Relaxed structures from a DFT study of the reaction Ge2H6(g) → GeH3* + GeH3* (dissociative adsorption) at the two atoms of one dimer (bare Si and bare Si) on otherwise H-covered Si(001)-2×1, with one P atom in the nearest like top site that isn't bonded to the site

They can include metastable forms and reference structures, such as a clean host or a free molecule. Learned potentials proposed many of the starting structures, and made any amorphous part.

A slab (Ge2H51PSi111), relaxed in r2SCAN+rVV10 with the first 64 atoms held:
165
Lattice="15.3748 0 0 0 15.3748 0 0 0 27.5" pbc="T T F"
H 1.922 0.789 6
H 5.766 0.789 6
H 9.609 0.789 6
H 13.453 0.789 6
H 1.922 3.055 6
H 5.766 3.055 6
H 9.609 3.055 6
H 13.453 3.055 6
H 1.922 4.633 6
H 5.766 4.633 6
H 9.609 4.633 6
H 13.453 4.633 6
H 1.922 6.899 6
H 5.766 6.899 6
H 9.609 6.899 6
H 13.453 6.899 6
H 1.922 8.476 6
H 5.766 8.476 6
H 9.609 8.476 6
H 13.453 8.476 6
H 1.922 10.742 6
H 5.766 10.742 6
H 9.609 10.742 6
H 13.453 10.742 6
H 1.922 12.32 6
H 5.766 12.32 6
H 9.609 12.32 6
H 13.453 12.32 6
H 1.922 14.586 6
H 5.766 14.586 6
H 9.609 14.586 6
H 13.453 14.586 6
Si 1.922 1.922 6.968
Si 5.766 1.922 6.968
Si 9.609 1.922 6.968
Si 13.453 1.922 6.968
Si 1.922 5.766 6.968
Si 5.766 5.766 6.968
Si 9.609 5.766 6.968
Si 13.453 5.766 6.968
Si 1.922 9.609 6.968
Si 5.766 9.609 6.968
Si 9.609 9.609 6.968
Si 13.453 9.609 6.968
Si 1.922 13.453 6.968
Si 5.766 13.453 6.968
Si 9.609 13.453 6.968
Si 13.453 13.453 6.968
Si 0 1.922 8.327
Si 3.844 1.922 8.327
Si 7.687 1.922 8.327
Si 11.531 1.922 8.327
Si 0 5.766 8.327
Si 3.844 5.766 8.327
Si 7.687 5.766 8.327
Si 11.531 5.766 8.327
Si 0 9.609 8.327
Si 3.844 9.609 8.327
Si 7.687 9.609 8.327
Si 11.531 9.609 8.327
Si 0 13.453 8.327
Si 3.844 13.453 8.327
Si 7.687 13.453 8.327
Si 11.531 13.453 8.327
Si 3.882 0.003 9.691
Si 7.652 -0.001 9.681
Si 11.57 -0.002 9.681
Si 15.344 0.002 9.686
Si 3.867 3.843 9.679
Si 7.644 3.841 9.67
Si 11.572 3.844 9.674
Si 15.338 3.845 9.687
Si 3.883 7.684 9.693
Si 7.662 7.689 9.688
Si 11.572 7.689 9.687
Si 15.339 7.686 9.691
Si 3.872 11.531 9.684
Si 7.649 11.534 9.678
Si 11.564 11.531 9.685
Si 15.336 11.529 9.688
Si 9.605 3.835 10.916
Si 9.601 11.542 10.946
Si 9.61 15.364 10.941
Si 1.924 0.001 10.961
Si 1.918 3.844 10.961
Si 1.923 7.686 10.963
Si 9.618 7.706 10.962
Si 1.918 11.53 10.96
Si 5.776 0.007 11.139
Si 13.454 0.004 11.129
Si 5.756 3.836 11.112
Si 13.449 3.85 11.134
Si 5.782 7.677 11.14
Si 13.451 7.685 11.146
Si 5.765 11.536 11.122
Si 13.448 11.524 11.138
Si 9.619 1.919 12.228
Si 9.638 5.755 12.232
Si 1.924 1.923 12.278
Si 1.921 5.764 12.28
Si 1.918 9.609 12.279
Si 9.634 9.631 12.28
Si 1.921 13.452 12.276
Si 9.606 13.457 12.268
Si 5.778 1.942 12.542
Si 13.447 1.93 12.533
Si 5.771 5.735 12.535
Si 5.761 9.612 12.524
Si 5.768 13.454 12.532
Si 13.454 13.456 12.527
Si 13.437 5.76 12.556
Si 13.442 9.604 12.557
Si 7.847 1.993 13.741
Si 7.83 5.612 13.741
Si 0.108 1.924 13.772
Si 3.738 1.926 13.774
Si 11.397 1.922 13.75
Si 0.109 5.765 13.779
Si 3.738 5.755 13.773
Si 11.383 5.791 13.788
Si 0.11 9.606 13.782
Si 3.735 9.613 13.767
Si 7.787 9.647 13.77
Si 11.41 9.575 13.814
Si 0.11 13.452 13.771
Si 3.735 13.453 13.768
Si 7.8 13.474 13.771
Si 11.42 13.458 13.757
Si 8.7 7.634 14.546
Si 10.683 3.84 14.93
Si 0.719 0 14.988
Si 3.128 0 14.989
Si 8.402 0.047 14.978
Si 10.808 0.004 14.976
Si 0.716 3.843 14.997
Si 3.123 3.84 15
Si 0.74 7.685 14.993
Si 3.145 7.685 14.983
Si 0.719 11.531 14.995
Si 3.128 11.533 14.99
Si 10.842 11.541 14.991
Si 8.435 11.557 15.009
P 8.339 3.815 15.069
Si 10.905 7.671 15.132
H 0.187 0 16.383
H 11.352 0.017 16.366
H 7.862 0.05 16.37
H 0.179 3.84 16.39
H 3.662 3.843 16.392
H 11.125 3.819 16.354
H 0.243 7.68 16.398
H 3.683 7.688 16.376
H 0.19 11.538 16.391
H 3.669 11.532 16.382
H 7.883 11.545 16.394
H 11.375 11.607 16.383
H 3.663 15.373 16.383
H 13.275 9.524 16.486
H 13.374 7.33 17.63
H 9.911 9.828 17.674
Ge 13.053 8.808 17.818
Ge 10.806 9.07 18.648
H 14.052 9.389 18.821
H 10.185 7.703 18.906
H 10.835 9.845 19.966

A slab (H45PSi111), relaxed in r2SCAN+rVV10 with the first 64 atoms held:
157
Lattice="15.3748 0 0 0 15.3748 0 0 0 27.5" pbc="T T F"
H 1.922 0.789 6
H 5.766 0.789 6
H 9.609 0.789 6
H 13.453 0.789 6
H 1.922 3.055 6
H 5.766 3.055 6
H 9.609 3.055 6
H 13.453 3.055 6
H 1.922 4.633 6
H 5.766 4.633 6
H 9.609 4.633 6
H 13.453 4.633 6
H 1.922 6.899 6
H 5.766 6.899 6
H 9.609 6.899 6
H 13.453 6.899 6
H 1.922 8.476 6
H 5.766 8.476 6
H 9.609 8.476 6
H 13.453 8.476 6
H 1.922 10.742 6
H 5.766 10.742 6
H 9.609 10.742 6
H 13.453 10.742 6
H 1.922 12.32 6
H 5.766 12.32 6
H 9.609 12.32 6
H 13.453 12.32 6
H 1.922 14.586 6
H 5.766 14.586 6
H 9.609 14.586 6
H 13.453 14.586 6
Si 1.922 1.922 6.968
Si 5.766 1.922 6.968
Si 9.609 1.922 6.968
Si 13.453 1.922 6.968
Si 1.922 5.766 6.968
Si 5.766 5.766 6.968
Si 9.609 5.766 6.968
Si 13.453 5.766 6.968
Si 1.922 9.609 6.968
Si 5.766 9.609 6.968
Si 9.609 9.609 6.968
Si 13.453 9.609 6.968
Si 1.922 13.453 6.968
Si 5.766 13.453 6.968
Si 9.609 13.453 6.968
Si 13.453 13.453 6.968
Si 0 1.922 8.327
Si 3.844 1.922 8.327
Si 7.687 1.922 8.327
Si 11.531 1.922 8.327
Si 0 5.766 8.327
Si 3.844 5.766 8.327
Si 7.687 5.766 8.327
Si 11.531 5.766 8.327
Si 0 9.609 8.327
Si 3.844 9.609 8.327
Si 7.687 9.609 8.327
Si 11.531 9.609 8.327
Si 0 13.453 8.327
Si 3.844 13.453 8.327
Si 7.687 13.453 8.327
Si 11.531 13.453 8.327
Si 3.882 0.003 9.691
Si 7.653 -0.001 9.682
Si 15.343 0.001 9.686
Si 3.868 3.844 9.68
Si 7.643 3.841 9.672
Si 11.571 3.844 9.674
Si 15.338 3.846 9.688
Si 3.883 7.683 9.692
Si 7.66 7.688 9.687
Si 11.573 7.689 9.685
Si 15.34 7.686 9.69
Si 3.873 11.531 9.685
Si 7.648 11.534 9.679
Si 11.563 11.532 9.684
Si 15.336 11.53 9.688
Si 11.569 15.373 9.681
Si 9.605 3.835 10.918
Si 9.601 11.545 10.945
Si 9.611 15.362 10.943
Si 1.924 0.001 10.961
Si 1.918 3.844 10.961
Si 1.923 7.685 10.961
Si 9.617 7.703 10.957
Si 1.919 11.53 10.959
Si 5.776 0.007 11.14
Si 13.453 0.004 11.13
Si 5.757 3.839 11.115
Si 13.448 3.85 11.134
Si 5.781 7.676 11.14
Si 13.452 7.683 11.143
Si 5.764 11.534 11.125
Si 13.447 11.526 11.136
Si 9.619 1.918 12.229
Si 9.643 5.757 12.233
Si 1.923 1.923 12.278
Si 1.921 5.764 12.28
Si 1.92 9.608 12.276
Si 9.634 9.63 12.271
Si 1.921 13.453 12.275
Si 9.609 13.455 12.274
Si 5.778 1.942 12.543
Si 13.447 1.93 12.532
Si 5.771 5.739 12.54
Si 5.761 9.608 12.526
Si 13.442 9.604 12.549
Si 5.768 13.453 12.533
Si 13.452 13.455 12.529
Si 13.434 5.76 12.556
Si 7.847 1.994 13.742
Si 7.835 5.619 13.745
Si 0.108 1.924 13.771
Si 3.737 1.926 13.775
Si 11.397 1.924 13.75
Si 0.107 5.765 13.776
Si 3.735 5.758 13.778
Si 11.382 5.801 13.795
Si 0.109 9.606 13.772
Si 3.733 9.609 13.771
Si 7.792 9.639 13.765
Si 11.409 9.571 13.802
Si 0.109 13.453 13.769
Si 3.734 13.453 13.768
Si 7.8 13.473 13.773
Si 11.421 13.455 13.767
Si 8.729 7.636 14.549
Si 10.685 3.843 14.929
Si 0.718 0 14.988
Si 3.127 0 14.989
Si 8.402 0.047 14.98
Si 10.808 0.007 14.979
Si 0.714 3.843 14.995
Si 3.121 3.84 15
Si 0.723 7.686 14.993
Si 3.132 7.686 14.991
Si 0.717 11.53 14.989
Si 3.126 11.532 14.989
Si 10.841 11.528 14.99
Si 8.435 11.551 15.002
P 8.34 3.817 15.067
Si 10.934 7.682 15.162
H 0.185 -0.001 16.382
H 11.35 0.024 16.37
H 7.861 0.052 16.371
H 0.176 3.84 16.388
H 3.659 3.842 16.392
H 11.125 3.818 16.354
H 0.193 7.687 16.389
H 3.673 7.689 16.383
H 0.184 11.532 16.383
H 3.663 11.533 16.382
H 7.885 11.53 16.389
H 11.362 11.55 16.389
H 3.662 15.373 16.383
